Relaxed structures: Fd-3m La2Zr2O7(110) on P21/m PbTi3O7(100)

1 cell of La2Zr2O7(110) on 2 of PbTi3O7(100), with [1-10] along [010]; the film is strained by −0.1% and −0.6% in the plane and +0.4% along its normal. The learned potential PET-MAD placed the film on the substrate, for up to three pairs of terminations. DFT then relaxed up to 6 Å on each side of the interface, with the rest of the substrate held and the rest of the film rigid, and the same atoms of each slab alone.

The interface (20 La, 154 O, 12 Pb, 36 Ti and 20 Zr atoms), relaxed in r2SCAN+rVV10:
242
Lattice="7.6159 0 0 0 10.7219 0 0 0 53.76" pbc="T T F"
Pb 2.676 4.617 7.256
Pb 6.484 4.617 7.256
O 1.058 6.358 7.601
O 4.866 6.358 7.601
O 0.904 3.631 8.257
O 4.712 3.631 8.257
O 0.967 9.135 8.693
O 4.775 9.135 8.693
O 2.85 0.628 8.82
O 6.658 0.628 8.82
Ti 0.983 7.157 9.148
Ti 4.791 7.157 9.148
Ti 2.87 9.646 9.062
Ti 6.678 9.646 9.062
O 2.878 7.548 9.514
O 6.686 7.548 9.514
Ti 0.921 3.531 10.082
Ti 4.729 3.531 10.082
O 0.952 5.494 10.139
O 4.76 5.494 10.139
O 2.834 3.2 10.225
O 6.642 3.2 10.225
O 0.935 1.581 10.577
O 4.743 1.581 10.577
Ti 2.84 1.295 10.718
Ti 6.648 1.295 10.718
O 2.861 9.925 10.9
O 6.669 9.925 10.9
O 0.963 7.807 11.447
O 4.771 7.807 11.447
Ti 2.865 8.136 11.762
Ti 6.673 8.136 11.762
O 0.942 3.971 12.107
O 4.75 3.971 12.107
Ti 0.963 5.779 12.08
Ti 4.771 5.779 12.08
O 2.862 6.202 12.097
O 6.67 6.202 12.097
O 2.846 1.447 12.578
O 6.654 1.447 12.578
O 2.856 8.655 13.439
O 6.664 8.655 13.439
Pb 0.952 0.259 13.682
Pb 4.76 0.259 13.682
Pb 2.856 3.487 13.773
Pb 6.664 3.487 13.773
O 0.952 5.813 14.016
O 4.76 5.813 14.016
O 0.952 2.308 14.812
O 4.76 2.308 14.812
O 0.952 8.257 15.398
O 4.76 8.257 15.398
Ti 2.856 8.668 15.378
Ti 6.664 8.668 15.378
O 2.856 10.488 15.353
O 6.664 10.488 15.353
Ti 0.952 6.254 15.73
Ti 4.76 6.254 15.73
O 2.856 6.673 16.052
O 6.664 6.673 16.052
O 0.952 4.526 16.553
O 4.76 4.526 16.553
Ti 0.952 2.537 16.652
Ti 4.76 2.537 16.652
O 2.856 2.223 16.816
O 6.664 2.223 16.816
O 0.952 0.587 17.157
O 4.76 0.587 17.157
Ti 2.856 0.273 17.321
Ti 6.664 0.273 17.321
O 2.856 9.005 17.42
O 6.664 9.005 17.42
O 0.952 6.858 17.921
O 4.76 6.858 17.921
Ti 2.856 7.278 18.243
Ti 6.664 7.278 18.243
O 0.952 3.043 18.62
O 4.76 3.043 18.62
Ti 0.952 4.864 18.595
Ti 4.76 4.864 18.595
O 2.856 5.274 18.575
O 6.664 5.274 18.575
O 2.856 0.502 19.161
O 6.664 0.502 19.161
O 2.856 7.719 19.957
O 6.664 7.719 19.957
Pb 0.952 10.045 20.2
Pb 4.76 10.045 20.2
Pb 2.856 2.55 20.291
Pb 6.664 2.55 20.291
O 0.952 4.876 20.534
O 4.76 4.876 20.534
O 0.994 1.379 21.335
O 4.765 1.35 21.427
O 0.942 7.335 21.908
O 4.736 7.302 21.901
Ti 6.649 7.726 21.88
Ti 2.846 7.761 21.899
O 2.925 9.572 21.9
O 6.638 9.555 21.873
Ti 0.943 5.311 22.241
Ti 4.738 5.315 22.236
O 6.641 5.728 22.526
O 2.84 5.739 22.568
O 0.945 3.591 23.044
O 4.679 3.587 23.102
Ti 0.975 1.595 23.183
Ti 4.799 1.624 23.241
O 6.694 1.269 23.359
O 2.901 1.297 23.48
O 0.988 10.381 23.602
O 6.602 8.037 23.842
Ti 6.741 10.043 23.846
O 2.826 8.082 23.909
Ti 2.906 10.07 23.922
O 4.797 10.392 23.867
O 0.933 5.92 24.412
O 4.71 5.967 24.489
Ti 2.817 6.376 24.737
Ti 6.665 6.366 24.715
O 6.609 4.398 24.948
O 0.936 2.123 25.122
Ti 0.833 3.95 25.112
Ti 4.686 4.013 25.153
O 4.968 2.198 25.305
O 2.782 4.317 25.282
O 6.928 9.887 25.672
O 2.688 10.187 25.758
O 2.731 7.026 26.354
O 6.802 7.039 26.353
Pb 5.365 8.779 26.675
Pb 1.352 8.719 26.805
La 2.494 1.83 26.973
O 0.5 3.815 26.959
O 4.942 4.091 26.994
Zr 6.3 2.393 27.173
O 0.221 1.139 27.721
O 4.807 1.134 27.78
O 2.452 0.017 28.789
O 2.519 3.445 29.005
La 0.577 5.082 28.972
La 4.295 5.125 29.044
O 6.242 9.611 28.97
O 6.312 3.145 29.088
O 2.405 6.674 29.195
O 6.26 6.252 29.281
Zr 0.444 10.563 29.278
Zr 4.412 10.558 29.316
O 0.827 9.112 30.683
O 4.079 9.1 30.71
O 0.275 1.121 30.763
O 4.608 1.129 30.774
Zr 2.44 7.726 30.969
La 6.271 7.688 31.009
Zr 6.264 2.532 31.053
La 2.447 2.607 31.103
O 0.223 3.795 31.347
O 4.686 3.793 31.352
O 4.01 6.457 31.428
O 0.879 6.481 31.464
O 2.448 1.104 32.962
O 6.255 1.578 32.962
O 2.448 4.256 32.959
Zr 0.544 5.124 32.963
Zr 4.353 5.12 32.962
O 6.257 5.988 32.967
O 2.45 8.662 32.963
O 6.257 9.137 32.963
La 0.544 10.483 32.963
La 4.352 10.48 32.963
O 0.223 3.78 34.55
O 4.674 3.783 34.554
O 0.867 6.461 34.553
O 4.031 6.46 34.553
La 2.448 2.441 34.876
Zr 6.255 2.441 34.877
Zr 2.451 7.801 34.878
La 6.257 7.802 34.878
O 0.222 1.1 35.202
O 4.672 1.097 35.199
O 0.871 9.147 35.203
O 4.03 9.144 35.204
O 2.449 0.627 36.796
O 6.258 3.301 36.792
O 2.449 3.776 36.793
La 0.544 5.119 36.792
La 4.352 5.122 36.793
O 6.256 6.465 36.792
O 2.447 6.939 36.791
O 6.256 9.617 36.788
Zr 0.545 10.481 36.792
Zr 4.352 10.485 36.792
O 0.223 1.1 38.382
O 4.675 1.1 38.382
O 0.866 9.144 38.383
O 4.031 9.141 38.38
La 2.449 2.441 38.708
Zr 6.258 2.44 38.707
Zr 2.447 7.802 38.706
La 6.256 7.802 38.706
O 0.222 3.783 39.033
O 4.679 3.786 39.032
O 0.864 6.458 39.029
O 4.03 6.461 39.032
O 2.448 1.104 40.621
O 6.255 1.578 40.62
O 2.448 4.256 40.617
Zr 0.544 5.124 40.621
Zr 4.353 5.12 40.621
O 6.257 5.988 40.625
O 2.45 8.662 40.622
O 6.257 9.137 40.622
La 0.544 10.483 40.622
La 4.352 10.48 40.621
O 0.24 3.766 42.187
O 4.656 3.767 42.191
O 0.873 6.466 42.164
O 4.023 6.468 42.161
La 2.446 2.566 42.438
Zr 6.256 2.519 42.45
Zr 2.449 7.728 42.659
La 6.255 7.792 42.668
O 0.236 1.137 42.825
O 4.66 1.135 42.824
O 0.891 9.13 42.963
O 4.006 9.129 42.965
Zr 0.449 10.624 44.349
O 6.26 3.308 44.366
O 6.255 6.318 44.382
O 2.447 6.641 44.438
O 6.257 9.69 44.423
Zr 4.449 10.627 44.351
O 2.447 3.535 44.484
La 0.567 5.129 44.52
La 4.329 5.129 44.524
O 2.451 0.418 44.65
O 0.133 1.091 45.972
O 4.767 1.09 45.972
Zr 6.257 2.625 46.201
La 2.447 2.259 46.302
O 0.342 3.743 46.529
O 4.557 3.741 46.523

The strained slab of Fd-3m La2Zr2O7(110) alone (20 La, 70 O and 20 Zr atoms), relaxed in r2SCAN+rVV10:
110
Lattice="7.6159 0 0 0 10.7219 0 0 0 33.6" pbc="T T F"
O 0.365 3.742 7.072
O 4.56 3.741 7.073
La 2.466 2.297 7.29
Zr 6.272 2.644 7.387
O 0.147 1.1 7.614
O 4.779 1.099 7.614
O 2.464 0.439 8.936
O 2.463 3.59 9.115
La 0.582 5.153 9.074
La 4.344 5.153 9.076
O 2.464 6.68 9.146
O 6.271 3.326 9.218
O 6.271 6.357 9.177
O 6.272 9.7 9.162
Zr 0.465 10.633 9.234
Zr 4.462 10.633 9.234
O 0.903 9.148 10.634
O 4.024 9.148 10.634
O 0.259 1.155 10.757
O 4.668 1.156 10.756
Zr 2.464 7.75 10.933
La 6.272 7.803 10.929
Zr 6.272 2.532 11.139
La 2.463 2.565 11.143
O 0.25 3.785 11.399
O 4.677 3.784 11.399
O 0.883 6.479 11.413
O 4.044 6.478 11.414
O 2.463 1.118 12.97
O 6.27 1.592 12.97
O 2.463 4.269 12.967
Zr 0.559 5.138 12.971
Zr 4.368 5.134 12.97
O 6.272 6.002 12.975
O 2.465 8.676 12.971
O 6.272 9.151 12.972
La 0.559 10.497 12.972
La 4.367 10.494 12.971
O 0.238 3.794 14.559
O 4.689 3.797 14.562
O 0.882 6.474 14.561
O 4.046 6.474 14.561
La 2.463 2.455 14.884
Zr 6.27 2.455 14.885
Zr 2.465 7.815 14.886
La 6.271 7.816 14.886
O 0.237 1.114 15.21
O 4.687 1.111 15.207
O 0.886 9.161 15.211
O 4.045 9.158 15.212
O 2.464 0.641 16.804
O 6.273 3.315 16.8
O 2.464 3.79 16.801
La 0.559 5.133 16.8
La 4.367 5.136 16.801
O 6.271 6.479 16.8
O 2.462 6.953 16.799
O 6.271 9.63 16.796
Zr 0.56 10.495 16.8
Zr 4.367 10.498 16.8
O 0.238 1.113 18.39
O 4.69 1.114 18.39
O 0.881 9.158 18.391
O 4.046 9.155 18.388
La 2.464 2.455 18.716
Zr 6.273 2.454 18.715
Zr 2.462 7.816 18.714
La 6.271 7.816 18.714
O 0.237 3.797 19.041
O 4.694 3.8 19.04
O 0.879 6.472 19.037
O 4.045 6.474 19.04
O 2.463 1.118 20.629
O 6.27 1.592 20.628
O 2.463 4.269 20.625
Zr 0.559 5.138 20.629
Zr 4.368 5.134 20.629
O 6.272 6.002 20.633
O 2.465 8.676 20.63
O 6.272 9.151 20.63
La 0.559 10.497 20.63
La 4.367 10.494 20.629
O 0.255 3.78 22.195
O 4.67 3.781 22.2
O 0.888 6.48 22.172
O 4.038 6.482 22.169
La 2.461 2.58 22.446
Zr 6.271 2.533 22.458
Zr 2.464 7.742 22.667
La 6.27 7.806 22.676
O 4.674 1.149 22.832
O 0.251 1.151 22.833
O 0.906 9.144 22.971
O 4.021 9.143 22.973
O 6.275 3.322 24.374
O 6.27 6.332 24.39
O 2.462 6.655 24.446
O 6.272 9.704 24.431
Zr 0.464 10.638 24.358
Zr 4.464 10.641 24.359
O 2.462 3.549 24.492
La 0.582 5.143 24.528
La 4.344 5.143 24.532
O 2.466 0.432 24.658
O 0.148 1.105 25.98
O 4.782 1.103 25.98
Zr 6.272 2.639 26.209
La 2.462 2.273 26.31
O 0.357 3.757 26.537
O 4.572 3.755 26.532
